Relaxed structures from a DFT study of randomly placed Al atoms on Hf sites in HfN (Fm-3m); 12.0 per 100 lattice sites, or 24% of the Hf sites

They can include metastable forms, forms that only their symmetry keeps from distorting, and reference structures, such as a clean host or a free molecule. Many lattices were held, and may come from another functional. Learned potentials proposed many of the starting structures, and made any amorphous part.

A periodic cell (25 Al, 79 Hf and 104 N atoms), relaxed in PBEsol with the lattice free:
208
Lattice="6.6347 -8.8384 6.6114 -11.016 -6.6037 -0.0084 4.4165 -6.6344 -11.0197" pbc="T T T"
Hf -6.602 -13.23 -11.018
N -4.385 -15.57 -8.957
N -2.203 -13.234 -8.984
Hf -4.395 -13.262 -8.824
Hf -0.007 -13.247 -8.799
Hf -2.19 -11.02 -8.822
Hf 2.206 -11.005 -8.812
N -2.202 -8.824 -8.804
Hf -0.006 -8.802 -8.804
Hf 4.43 -8.839 -8.814
Hf 2.208 -6.634 -8.833
N 4.417 -6.637 -8.82
N -4.389 -11.032 -8.672
N 0.009 -11.026 -8.694
N 2.205 -8.821 -8.681
N -0.14 -17.661 -6.611
N 2.229 -15.463 -6.602
Hf -4.406 -15.441 -6.629
Hf 0.008 -15.439 -6.594
Hf -2.201 -13.274 -6.632
Hf 2.229 -13.239 -6.584
Hf 6.623 -13.246 -6.621
N -4.387 -13.102 -6.621
N 0.009 -13.087 -6.607
N 6.721 -11.06 -6.604
N -6.466 -11.025 -6.594
Al -4.371 -11.046 -6.59
Al 0.035 -11.009 -6.583
Hf 4.455 -11.049 -6.613
N 2.119 -10.926 -6.586
N 0.105 -8.941 -6.622
N 4.277 -8.866 -6.619
N -4.388 -8.846 -6.612
Hf -2.183 -8.808 -6.638
Al 2.185 -8.846 -6.582
Hf 4.421 -6.659 -6.617
Hf 0.001 -6.621 -6.639
Hf 2.2 -4.434 -6.606
Al -2.253 -17.669 -6.515
N -2.2 -15.587 -6.494
N -2.19 -11.022 -6.521
N 2.18 -6.74 -6.502
N 4.44 -13.249 -6.449
N -4.255 -11.034 -4.551
N -2.294 -17.689 -4.48
N 6.645 -17.534 -4.505
Al -2.184 -11.072 -4.494
N -0.111 -11.036 -4.538
N 2.215 -8.726 -4.516
Al 2.25 -6.677 -4.455
N -4.298 -6.604 -4.543
Al -2.249 -6.557 -4.484
N -0.026 -6.628 -4.451
N -0.158 -19.867 -4.397
Hf 2.202 -19.885 -4.417
Hf 0.032 -17.677 -4.411
N 2.232 -17.669 -4.401
Hf 4.429 -17.658 -4.376
N -4.266 -15.603 -4.43
Al -2.223 -15.556 -4.449
N -0.134 -15.466 -4.4
Hf 2.228 -15.442 -4.403
Al 6.64 -15.409 -4.4
N 4.55 -15.331 -4.387
N 8.72 -15.325 -4.404
Hf -4.377 -13.272 -4.437
N -2.178 -13.265 -4.437
Hf 0.045 -13.251 -4.422
Al 8.762 -13.25 -4.393
N 4.574 -11.181 -4.406
Hf 2.235 -11.057 -4.395
Al 6.667 -11.104 -4.382
Hf -6.602 -11.031 -4.416
Hf 4.439 -8.865 -4.426
Hf -4.384 -8.796 -4.411
N -2.192 -8.759 -4.441
Hf -0.004 -8.822 -4.42
N 4.307 -6.636 -4.411
N 2.216 -4.588 -4.415
Hf 0.013 -4.434 -4.438
N 6.619 -13.253 -4.336
N 2.379 -13.249 -4.255
Al 4.479 -13.25 -4.348
N -6.593 -8.825 -4.25
N -2.173 -15.465 -2.359
N -2.177 -11.034 -2.414
N -2.211 -6.6 -2.387
N 6.637 -15.336 -2.327
Al 6.63 -13.264 -2.279
N 8.713 -13.254 -2.312
N 6.633 -11.177 -2.319
Hf -0.011 -6.619 -2.251
N 2.211 -6.637 -2.348
Hf 0.033 -19.878 -2.204
Hf -2.179 -17.675 -2.187
N 0.028 -17.666 -2.203
Hf 2.24 -17.661 -2.193
Hf 0.045 -15.457 -2.211
Hf 4.447 -15.478 -2.211
Hf -4.374 -15.443 -2.228
Al 2.266 -13.275 -2.168
N 4.424 -13.261 -2.182
N -4.379 -13.242 -2.231
Hf -2.186 -13.241 -2.231
N 2.233 -11.178 -2.196
Hf 4.422 -11.065 -2.204
Hf -4.384 -11.035 -2.224
Hf 0.029 -11.047 -2.233
N 4.445 -8.865 -2.212
N -4.55 -8.816 -2.217
Hf -2.209 -8.821 -2.234
N 0.012 -8.828 -2.222
Hf 2.235 -8.842 -2.229
Hf 4.435 -6.653 -2.211
Hf -4.402 -6.603 -2.22
Hf -2.195 -4.38 -2.191
Hf 2.211 -4.435 -2.239
N 0.01 -4.266 -2.22
Al 0.081 -2.206 -2.177
N 2.256 -15.348 -2.078
N 0.155 -13.249 -2.119
N -6.614 -10.922 -2.094
N -8.775 -8.828 -2.129
Al -6.629 -8.848 -2.14
N -6.601 -6.605 -2.116
N 6.525 -13.282 -0.174
Al 0.086 -13.269 -0.085
N 2.236 -13.306 -0.086
N -6.697 -8.817 -0.098
Al -6.638 -6.608 -0.055
N -6.626 -4.506 -0.108
N 0.142 -2.205 -0.14
N -2.166 -17.675 -0.021
Hf 0.028 -17.663 0.001
N -4.369 -15.463 -0.015
Hf -2.151 -15.47 0.004
N 0.184 -15.333 0.016
Al 2.261 -15.314 -0.008
N -1.993 -13.268 -0.021
Al 4.445 -13.289 -0.04
Hf -4.376 -13.231 -0.021
N 0.027 -11.195 -0.016
N 4.437 -11.21 0.005
Hf 6.653 -11.086 -0.009
Al -6.648 -10.977 -0.035
N -4.564 -11.008 -0.008
Hf -2.196 -11.049 -0.026
Hf 2.234 -11.042 -0.004
Al -8.747 -8.832 -0.041
Hf -4.417 -8.801 -0.033
N -2.211 -8.812 -0.007
Hf 0.002 -8.827 -0.019
N 2.205 -8.844 -0.009
Hf 4.423 -8.846 0.006
N -8.695 -6.731 -0.01
N -4.554 -6.589 -0.003
Hf -2.214 -6.588 -0.012
N 0.009 -6.613 -0.014
Hf 2.227 -6.649 0.022
N 4.428 -6.485 0.009
Hf -4.388 -4.388 -0.013
N -2.189 -4.384 -0.002
Hf -0.007 -4.394 -0.009
Hf -2.201 -2.187 0.009
N 4.336 -15.344 0.087
N 2.327 -4.343 0.069
N 4.438 -13.346 2.07
Al 2.277 -4.372 2.127
Hf -2.151 -17.681 2.171
N -2.152 -15.466 2.211
Hf 0.046 -15.453 2.208
Hf -4.37 -15.449 2.202
N 0.045 -13.255 2.213
N -4.395 -13.227 2.209
Hf -2.164 -13.241 2.192
Hf 2.233 -13.246 2.227
Hf 0.027 -11.054 2.195
N -6.706 -11.014 2.198
Hf -4.416 -11.025 2.203
N -2.191 -11.033 2.194
Hf 4.424 -11.037 2.215
Hf -6.627 -8.8 2.232
N -4.44 -8.828 2.186
Hf -2.223 -8.826 2.211
N 0.008 -8.841 2.21
Hf 2.229 -8.836 2.212
N 4.438 -8.834 2.217
N -2.193 -6.593 2.207
Hf 0.029 -6.614 2.222
Hf 4.415 -6.623 2.223
N 2.223 -6.489 2.217
N 0.162 -4.412 2.195
N 6.647 -11.058 2.356
N 2.225 -11.034 2.355
Hf -2.177 -15.433 4.413
Hf -4.387 -13.243 4.436
N -2.013 -13.244 4.402
N 2.116 -13.117 4.411
Hf -2.206 -11.05 4.418
N 0.106 -11.148 4.419
N 4.408 -11.032 4.421
N 6.633 -8.989 4.422
Hf 0.01 -8.805 4.437
Hf 4.428 -8.83 4.425
Al 0.048 -13.211 4.472
Al 2.175 -11.014 4.453
N 2.219 -8.933 4.52
N 4.404 -6.508 4.549

A periodic cell (25 Al, 79 Hf and 104 N atoms), relaxed in PBEsol with the lattice free:
208
Lattice="-11.0066 0.0029 -6.6087 -4.4305 8.8214 8.8543 4.4194 8.805 -8.8435" pbc="T T T"
N -6.488 8.72 -13.34
Al -4.444 8.729 -13.302
N -6.57 6.615 -11.16
N -4.393 8.904 -11.079
Hf -8.777 6.609 -11.041
Hf -4.376 6.597 -11.044
N -8.786 8.822 -11.035
Hf -6.577 8.818 -11.045
Hf -2.196 8.81 -11.043
N -0.002 8.82 -11.03
N -6.457 11.014 -11.044
Al -4.352 10.982 -11.05
N -4.263 10.914 -8.91
Hf -6.588 11.026 -8.851
Hf -8.795 13.241 -8.857
Hf -8.807 4.393 -8.79
N -6.425 4.414 -8.825
N -8.78 6.598 -8.835
Hf -6.581 6.608 -8.819
Al -2.264 6.615 -8.805
Hf -8.795 8.808 -8.817
N -6.397 8.807 -8.836
Al -4.328 8.843 -8.81
N -2.303 8.784 -8.831
Hf 0.024 8.802 -8.83
N 2.36 8.803 -8.835
N -8.796 11.03 -8.811
Al -2.182 11.058 -8.84
N -4.285 6.624 -8.747
N -6.601 13.219 -8.68
N -2.081 11.013 -6.759
N -2.273 6.619 -6.666
Al 0.001 11.077 -6.686
N 2.115 11.134 -6.656
N -11.003 2.035 -6.578
Hf -8.808 2.205 -6.594
N -6.61 2.203 -6.604
Hf -10.995 4.37 -6.605
Hf -6.611 4.411 -6.61
Hf -2.177 4.429 -6.617
N -4.392 4.527 -6.602
Hf -8.787 6.582 -6.61
N -6.45 6.62 -6.618
Al -4.345 6.623 -6.644
Hf 0.018 6.632 -6.629
N 2.367 6.604 -6.638
N -4.378 8.72 -6.636
N -8.805 8.802 -6.598
Hf -6.582 8.815 -6.618
Hf -2.174 8.831 -6.638
Hf 2.184 8.792 -6.644
N 0.005 8.96 -6.637
Hf -8.795 11.02 -6.598
Hf -4.369 11.03 -6.61
N -6.583 11.15 -6.617
N -4.534 13.217 -6.633
Hf -2.22 13.198 -6.61
N -8.733 13.336 -6.604
Al -6.661 13.259 -6.608
N -6.748 15.344 -6.611
Al -8.86 15.427 -6.585
N -10.937 15.494 -6.583
Al -10.959 17.543 -6.572
N -8.816 4.389 -6.413
N -0.004 11.017 -4.567
Al -4.377 4.484 -4.466
N -4.31 6.603 -4.502
N -6.612 13.228 -4.541
N -8.929 15.515 -4.472
Hf -11.012 2.209 -4.392
Hf -6.603 2.205 -4.417
N -4.395 2.395 -4.408
Al -8.921 4.41 -4.356
N -6.514 4.423 -4.404
Hf 0.016 4.405 -4.413
N -11.025 4.478 -4.388
N -2.339 4.552 -4.417
N -8.929 6.461 -4.397
Al -11.05 6.564 -4.389
Hf -6.617 6.619 -4.402
Al -2.272 6.621 -4.435
N -0.179 6.617 -4.41
N -2.327 8.676 -4.427
Hf -8.804 8.811 -4.391
N -6.432 8.803 -4.43
Al -4.371 8.763 -4.446
Hf 0.017 8.818 -4.435
N -4.395 10.857 -4.43
Hf -11.006 11.013 -4.396
N -8.813 11.016 -4.398
Hf -6.605 11.015 -4.397
Hf -2.21 11.03 -4.429
Hf 2.214 11.036 -4.44
Hf -8.804 13.217 -4.363
Hf -4.41 13.207 -4.415
Hf 0.016 13.224 -4.415
N -11.017 13.361 -4.405
Hf -6.63 15.426 -4.372
N -4.425 15.424 -4.404
Al -10.965 15.471 -4.447
N -8.821 2.245 -4.3
N -11.017 8.684 -4.293
N -2.199 13.216 -4.287
N -8.813 4.288 -2.33
N -11.034 6.721 -2.294
N -4.403 8.801 -2.32
Hf -4.401 2.216 -2.211
N -2.205 2.213 -2.196
Hf 0.01 2.206 -2.176
Hf -11.037 4.399 -2.162
Hf -6.6 4.424 -2.199
N -4.402 4.415 -2.237
Hf -2.208 4.405 -2.212
N -0.007 4.405 -2.205
Hf -8.81 6.611 -2.187
N -6.604 6.596 -2.2
Hf -4.417 6.61 -2.178
N -2.205 6.602 -2.203
Hf 0.011 6.593 -2.191
Al -11.052 8.801 -2.228
N -8.96 8.822 -2.187
Hf -6.604 8.795 -2.207
Hf -2.217 8.811 -2.193
N -0.01 8.805 -2.208
N -13.124 8.904 -2.17
N -11.124 10.897 -2.177
Al -13.185 10.988 -2.171
Hf -8.819 11.039 -2.194
Hf -4.399 11.016 -2.209
Hf -0.002 11.022 -2.215
N -2.193 11.159 -2.206
N -13.207 13.08 -2.161
Hf -11.002 13.237 -2.193
Hf -6.639 13.249 -2.21
N -4.289 13.231 -2.192
Al -2.176 13.262 -2.193
N -0.099 13.34 -2.193
N -2.099 15.325 -2.168
Hf -4.446 15.433 -2.184
N -6.697 2.214 -2.078
Al -0.009 15.424 -2.136
N -6.625 11.029 -2.047
N -8.819 13.24 -2.036
N -6.627 15.447 -2.031
N -11.045 8.809 -0.077
N -13.225 11.007 -0.076
N -2.208 13.227 -0.113
Hf -2.194 2.181 -0.004
N -6.493 4.325 0.019
Hf -8.825 4.421 0.007
N -4.304 6.462 0.019
Hf -11.045 6.606 0.005
N -8.838 6.609 0.023
Hf -6.619 6.599 0.005
N -2.21 8.628 0.011
Hf -13.224 8.806 0.036
Hf -8.853 8.798 0.019
Hf -4.406 8.812 0.026
Hf -0.015 8.819 0.015
N -6.639 8.943 0.011
Hf -11.034 11.019 0.049
Al -6.656 11.038 0.007
N -4.569 11.032 0.008
Hf -2.214 11.012 0.001
N -0.004 11.029 -0.006
N -8.711 11.159 0.037
Al -8.765 13.239 0.041
Hf -4.413 13.244 0.021
Hf -0.021 13.213 0.013
N -6.733 13.268 0.031
N -4.59 15.443 0.035
Hf -2.237 15.44 0.036
N -4.515 2.312 0.075
Al -4.391 4.377 0.112
N -2.304 4.483 0.09
Al -2.201 6.527 0.114
N -0.122 6.584 0.122
N -13.365 6.618 0.154
N -4.334 4.324 2.13
N -2.132 6.475 2.146
N -6.635 11.06 2.109
Al -2.257 4.418 2.173
Hf -8.837 6.608 2.226
N -6.626 6.609 2.218
Hf -4.425 6.605 2.238
Hf -11.06 8.829 2.248
N -8.843 8.834 2.239
Hf -6.613 8.831 2.228
N -4.417 8.807 2.235
Hf -2.226 8.795 2.22
Hf -8.846 11.036 2.248
Hf -4.414 11.011 2.221
N -4.435 13.234 2.234
Hf -2.231 13.231 2.216
N -13.322 8.726 2.346
N -2.202 11.009 2.336
N -2.211 4.422 4.254
Hf -6.625 6.61 4.449
Hf -2.228 6.594 4.445
N -11.227 8.821 4.447
N -6.624 8.814 4.449
Hf -4.408 8.807 4.435
N -4.289 11.006 4.444
Hf -8.854 8.844 4.453
Hf -6.638 11.03 4.461
N -4.417 6.623 4.566
Hf -6.642 8.843 6.666
N -4.427 8.69 6.763

A periodic cell (25 Al, 79 Hf and 104 N atoms), relaxed in PBEsol with the lattice free:
208
Lattice="-0.0135 -8.821 8.8244 -4.4078 8.8201 8.8302 -13.2285 -2.2172 -2.1978" pbc="T T T"
N -13.227 -2.201 0.018
Hf -11.016 -2.228 -0.008
N -6.637 -0.163 0.003
N -8.732 -2.315 0.099
Al -6.692 -2.249 0.059
N -8.81 -4.442 2.133
N -6.762 -2.218 2.124
N -13.232 -4.431 2.222
Hf -11.012 -4.429 2.217
Hf -13.221 -2.205 2.242
N -10.851 -2.205 2.221
Al -8.795 -2.226 2.201
Hf -4.439 -2.192 2.224
N -2.203 -2.193 2.216
N -13.231 0.012 2.234
Hf -11.037 0.013 2.234
Hf -6.611 -0.006 2.207
Hf -2.224 0.03 2.194
N -4.415 0.178 2.203
Al -8.833 2.135 2.248
N -10.904 2.198 2.222
N -6.634 2.194 2.205
N -8.823 0.029 2.321
N -8.825 -6.607 4.271
N -8.812 -2.111 4.29
N -8.825 2.098 4.284
N -4.415 2.222 4.337
Hf -11.019 -6.628 4.422
N -11.01 -4.412 4.427
Hf -4.424 -4.41 4.433
N -2.203 -4.408 4.443
N -13.22 -2.206 4.441
Hf -6.608 -2.195 4.438
N -4.404 -2.214 4.427
Hf -2.21 -2.199 4.431
Al -8.818 -0.011 4.431
Hf -4.432 -0.004 4.407
N -2.212 0.015 4.437
Hf -15.423 2.199 4.415
Hf -11.031 2.205 4.425
Hf -6.618 2.207 4.4
Hf -2.201 2.232 4.405
Hf -13.233 -4.41 4.463
Hf -8.808 -4.409 4.461
Hf -11.009 -2.209 4.456
Hf -13.233 -0.013 4.453
N -6.734 -0.003 4.542
N -13.222 2.199 4.534
N -13.249 -6.635 4.55
N -6.61 -4.411 4.583
N -10.921 -0.008 4.56
N -8.786 0.01 6.508
Al -11.068 -8.789 6.625
N -8.975 -8.833 6.632
Hf -6.657 -8.835 6.628
N -13.147 -8.708 6.623
N -11.148 -6.712 6.636
N -2.34 -6.709 6.633
Al -13.216 -6.619 6.628
Hf -8.824 -6.619 6.639
Al -4.422 -6.614 6.627
N -6.489 -6.544 6.635
Hf -10.991 -4.401 6.634
N -8.652 -4.417 6.633
Hf -2.205 -4.42 6.636
Hf -13.228 -2.223 6.642
Hf -8.817 -2.224 6.631
N -6.615 -2.16 6.623
Hf -4.428 -2.197 6.631
Hf -15.41 -0.048 6.643
Al -11.057 -0.005 6.64
Al -6.62 0.038 6.59
N -4.524 0.119 6.621
N -11.135 2.085 6.642
N -6.496 2.112 6.608
N -15.277 2.173 6.639
Al -13.196 2.196 6.648
Hf -8.836 2.21 6.625
N -2.374 2.192 6.628
N -4.425 4.242 6.608
Hf -15.415 4.395 6.623
Hf -11.03 4.417 6.614
N -8.826 4.41 6.618
Hf -6.627 4.417 6.596
N -11.048 6.612 6.638
N -13.331 -4.548 6.653
Al -6.551 -4.509 6.666
N -4.492 -4.529 6.74
Hf -2.201 0 6.667
N -13.12 0.117 6.654
Al -4.437 2.168 6.656
N -15.43 -2.379 6.773
N -2.217 -2.215 6.756
N -11.017 -2.085 6.767
N -13.223 4.266 6.752
N -11.033 -8.834 8.729
N -2.23 -8.792 8.692
N -13.249 -6.605 8.732
N -6.525 -4.419 8.705
N -11.033 -0.112 8.717
N -6.628 -0.023 8.672
Hf -13.242 -8.796 8.844
Hf -8.822 -8.826 8.82
Hf -4.455 -8.81 8.829
Hf -6.64 -6.651 8.829
Hf -11.026 -6.611 8.838
Hf -2.214 -6.597 8.836
Hf -13.23 -4.407 8.83
Hf -8.842 -4.432 8.811
Al -4.457 -4.449 8.804
N -15.456 -4.307 8.845
N -11.041 -4.259 8.829
N -2.187 -4.309 8.832
N -4.302 -2.368 8.836
Al -11.013 -2.18 8.848
Hf -6.61 -2.209 8.822
N -15.524 -0.162 8.838
Hf -13.235 -0.024 8.844
Hf -8.823 -0.007 8.81
Hf -4.411 -0.044 8.841
Hf -15.419 2.19 8.838
Hf -11.008 2.189 8.843
N -8.821 2.203 8.831
Hf -6.627 2.176 8.823
N -4.396 2.183 8.835
Hf -17.612 4.39 8.837
N -15.282 4.399 8.829
Hf -8.842 4.412 8.82
N -6.615 4.412 8.813
Hf -4.385 4.398 8.819
N -11.128 4.506 8.839
N -8.983 6.617 8.834
Hf -6.618 6.643 8.815
N -4.411 6.607 8.83
N -4.414 -6.507 8.871
Al -15.47 -2.262 8.853
Al -2.221 -2.252 8.854
N -13.209 2.281 8.896
Al -13.193 4.397 8.865
N -8.826 -6.645 9.008
N -13.206 -2.192 8.95
N -8.935 -2.223 8.958
N -4.434 -4.53 10.897
N -15.326 -2.31 10.94
Hf -13.242 -6.612 11.043
Al -4.403 -6.575 10.988
N -2.348 -6.583 11.024
N -15.441 -6.447 11.025
N -8.841 -4.453 11.028
Al -15.42 -4.364 11.012
Hf -11.044 -4.442 11.033
Hf -6.63 -4.419 11.027
Hf -2.224 -4.388 11.035
N -13.351 -4.323 11.037
Al -13.26 -2.258 10.995
N -11.05 -2.214 10.997
Al -8.881 -2.193 11.009
N -6.798 -2.23 11.01
Hf -4.452 -2.209 11.022
N -8.831 -0.136 11.007
Hf -15.428 -0.018 11.045
N -13.233 -0.024 11.033
Hf -11.041 0.024 11.023
Hf -6.615 -0.03 11.018
N -4.305 0.102 11.035
N -15.276 2.181 11.034
N -11.171 2.203 11.037
Hf -8.834 2.172 11.026
N -6.481 2.175 11.026
Al -4.368 2.154 11.042
Al -13.226 2.27 11.016
N -4.392 4.247 11.03
N -8.812 4.397 11.043
Hf -17.622 2.17 11.059
Hf -11.008 4.381 11.063
Hf -6.613 4.395 11.057
N -15.453 -4.405 13.115
N -13.12 -2.207 13.086
Al -11.054 -2.206 13.101
N -8.974 -2.226 13.083
N -4.398 2.191 13.116
Hf -13.252 -4.405 13.242
Hf -8.852 -4.411 13.231
N -6.648 -4.419 13.227
Hf -4.432 -4.392 13.223
N -11.049 -4.263 13.24
Hf -6.629 -2.215 13.208
N -4.282 -2.196 13.22
N -11.031 -0.161 13.242
Hf -17.638 -0.018 13.233
Hf -13.239 -0.017 13.246
Hf -8.833 -0.007 13.222
Hf -4.43 -0.012 13.236
Hf -6.607 2.196 13.244
Hf -15.429 -2.215 13.251
N -6.626 -0.014 13.348
Hf -11.042 2.181 13.251
N -8.824 2.208 13.345
N -15.446 -0.017 13.367
Hf -17.639 -2.221 15.439
Hf -13.242 -2.22 15.432
Hf -8.87 -2.211 15.438
Hf -4.434 -2.193 15.436
N -6.654 -2.071 15.431
N -4.549 0.008 15.439
N -8.757 0.132 15.449
N -15.441 -2.092 15.453
Al -6.684 0.037 15.451

A periodic cell (104 Hf and 104 N atoms), relaxed in PBEsol with the lattice free:
208
Lattice="6.739 -8.9768 6.7405 -11.2223 -6.726 -0.0006 4.4928 -6.7337 -11.2358" pbc="T T T"
N -4.483 -15.704 -8.99
Hf -4.485 -13.46 -8.989
N -2.239 -13.462 -8.989
Hf 0.006 -13.462 -8.989
N -4.485 -11.217 -8.989
Hf -2.24 -11.218 -8.989
N 0.005 -11.219 -8.989
Hf 2.25 -11.22 -8.989
N -2.241 -8.974 -8.989
Hf 0.004 -8.975 -8.989
N 2.249 -8.976 -8.989
Hf 4.494 -8.977 -8.989
Hf 2.248 -6.732 -8.989
N 4.493 -6.734 -8.989
Hf -2.238 -17.948 -6.742
N 0.008 -17.95 -6.743
Hf -4.484 -15.704 -6.742
N -2.238 -15.705 -6.743
Hf 0.006 -15.706 -6.742
N 2.252 -15.707 -6.743
N -4.484 -13.46 -6.742
Hf -2.24 -13.461 -6.742
N 0.006 -13.462 -6.742
Hf 2.25 -13.463 -6.742
N 4.496 -13.464 -6.742
Hf 6.741 -13.465 -6.742
N -6.73 -11.216 -6.742
Hf -4.486 -11.216 -6.742
N -2.24 -11.218 -6.742
Hf 0.004 -11.218 -6.742
N 2.25 -11.22 -6.742
Hf 4.495 -11.22 -6.742
N 6.74 -11.222 -6.742
N -4.486 -8.973 -6.742
Hf -2.242 -8.974 -6.742
N 0.004 -8.975 -6.742
Hf 2.248 -8.976 -6.742
N 4.494 -8.977 -6.742
Hf 0.002 -6.731 -6.742
N 2.248 -6.733 -6.742
Hf 4.492 -6.733 -6.741
Hf 2.246 -4.489 -6.741
N 0.009 -20.193 -4.496
Hf 2.253 -20.194 -4.496
N 2.253 -17.95 -4.496
Hf 4.497 -17.951 -4.495
N 6.743 -17.952 -4.496
N -2.237 -17.949 -4.496
Hf 0.007 -17.949 -4.495
N -4.483 -15.704 -4.496
Hf -2.239 -15.704 -4.495
N 0.007 -15.706 -4.496
Hf 2.251 -15.706 -4.495
N 4.497 -15.708 -4.496
Hf 6.742 -15.708 -4.495
N 8.987 -15.71 -4.496
Hf -4.485 -13.46 -4.495
N -2.239 -13.461 -4.495
Hf 0.005 -13.462 -4.495
N 2.251 -13.463 -4.495
Hf 4.495 -13.464 -4.495
N 6.741 -13.465 -4.495
Hf 8.985 -13.466 -4.495
Hf -6.731 -11.215 -4.495
N -4.485 -11.217 -4.495
Hf -2.241 -11.217 -4.495
N 0.005 -11.219 -4.495
Hf 2.249 -11.219 -4.495
N 4.495 -11.221 -4.495
Hf 6.739 -11.221 -4.495
N -6.731 -8.972 -4.495
Hf -4.487 -8.973 -4.495
N -2.241 -8.974 -4.495
Hf 0.003 -8.975 -4.495
N 2.249 -8.976 -4.495
Hf 4.493 -8.977 -4.495
N -4.487 -6.729 -4.495
Hf -2.243 -6.73 -4.494
N 0.003 -6.731 -4.495
Hf 2.247 -6.732 -4.495
N 4.493 -6.733 -4.495
Hf 0.001 -4.487 -4.494
N 2.247 -4.489 -4.495
Hf 0.008 -20.193 -2.248
Hf -2.238 -17.948 -2.248
N 0.008 -17.949 -2.249
Hf 2.252 -17.95 -2.248
Hf -4.484 -15.703 -2.248
N -2.238 -15.705 -2.249
Hf 0.006 -15.705 -2.248
N 2.252 -15.707 -2.248
Hf 4.496 -15.707 -2.248
N 6.742 -15.709 -2.248
N -4.484 -13.46 -2.248
Hf -2.24 -13.461 -2.248
N 0.006 -13.462 -2.248
Hf 2.25 -13.463 -2.248
N 4.496 -13.464 -2.248
Hf 6.74 -13.465 -2.248
N 8.986 -13.466 -2.248
N -6.73 -11.216 -2.248
Hf -4.486 -11.216 -2.248
N -2.24 -11.218 -2.248
Hf 0.004 -11.218 -2.248
N 2.25 -11.22 -2.248
Hf 4.494 -11.22 -2.248
N 6.74 -11.221 -2.248
N -8.976 -8.971 -2.248
Hf -6.732 -8.972 -2.248
N -4.486 -8.973 -2.248
Hf -2.242 -8.973 -2.248
N 0.004 -8.975 -2.248
Hf 2.248 -8.975 -2.248
N 4.494 -8.977 -2.248
N -6.732 -6.728 -2.248
Hf -4.488 -6.729 -2.247
N -2.242 -6.73 -2.248
Hf 0.002 -6.731 -2.247
N 2.248 -6.732 -2.248
Hf 4.492 -6.733 -2.247
Hf -2.243 -4.486 -2.247
N 0.002 -4.488 -2.248
Hf 2.247 -4.488 -2.247
Hf 0.001 -2.244 -2.247
N -2.237 -17.948 -0.002
Hf 0.007 -17.949 -0.001
N -4.483 -15.704 -0.002
Hf -2.239 -15.704 -0.001
N 0.007 -15.706 -0.001
Hf 2.251 -15.706 -0.001
N 4.497 -15.707 -0.001
Hf -4.485 -13.46 -0.001
N -2.239 -13.461 -0.001
Hf 0.005 -13.462 -0.001
N 2.251 -13.463 -0.001
Hf 4.495 -13.463 -0.001
N 6.741 -13.465 -0.001
Hf -6.731 -11.215 -0.001
N -4.485 -11.216 -0.001
Hf -2.241 -11.217 -0.001
N 0.005 -11.218 -0.001
Hf 2.249 -11.219 -0.001
N 4.495 -11.22 -0.001
Hf 6.739 -11.221 -0.001
Hf -8.976 -8.97 -0.001
N -6.731 -8.972 -0.001
Hf -4.487 -8.972 0
N -2.241 -8.974 -0.001
Hf 0.003 -8.974 -0.001
N 2.249 -8.976 -0.001
Hf 4.493 -8.976 -0.001
N -8.977 -6.727 -0.001
Hf -6.732 -6.728 0
N -4.487 -6.729 -0.001
Hf -2.242 -6.73 0
N 0.003 -6.731 -0.001
Hf 2.248 -6.732 0
N 4.493 -6.733 -0.001
N -6.733 -4.484 -0.001
Hf -4.488 -4.485 0
N -2.243 -4.487 -0.001
Hf 0.002 -4.487 0
N 2.247 -4.488 0
Hf -2.244 -2.243 0
N 0.001 -2.244 0
Hf 0 0 0
Hf -2.238 -17.948 2.246
Hf -4.484 -15.703 2.246
N -2.238 -15.704 2.246
Hf 0.006 -15.705 2.246
N -4.484 -13.46 2.246
Hf -2.24 -13.46 2.246
N 0.006 -13.462 2.246
Hf 2.25 -13.462 2.246
N 4.496 -13.464 2.246
N -6.73 -11.215 2.246
Hf -4.485 -11.216 2.246
N -2.24 -11.217 2.246
Hf 0.004 -11.218 2.246
N 2.25 -11.219 2.246
Hf 4.494 -11.22 2.246
N 6.74 -11.221 2.246
Hf -6.731 -8.971 2.247
N -4.486 -8.973 2.246
Hf -2.241 -8.973 2.247
N 0.004 -8.975 2.246
Hf 2.249 -8.975 2.246
N 4.494 -8.976 2.246
N -2.242 -6.73 2.246
Hf 0.003 -6.73 2.247
N 2.248 -6.732 2.246
Hf 4.493 -6.732 2.247
N 0.002 -4.487 2.246
Hf 2.247 -4.488 2.247
N -4.483 -15.703 4.493
Hf -2.239 -15.704 4.493
Hf -4.485 -13.459 4.493
N -2.239 -13.461 4.493
Hf 0.006 -13.461 4.493
N 2.251 -13.462 4.493
Hf -2.24 -11.217 4.493
N 0.005 -11.218 4.493
Hf 2.25 -11.218 4.493
N 4.495 -11.22 4.493
Hf 0.004 -8.974 4.494
N 2.249 -8.975 4.493
Hf 4.494 -8.976 4.494
N 4.493 -6.733 4.493
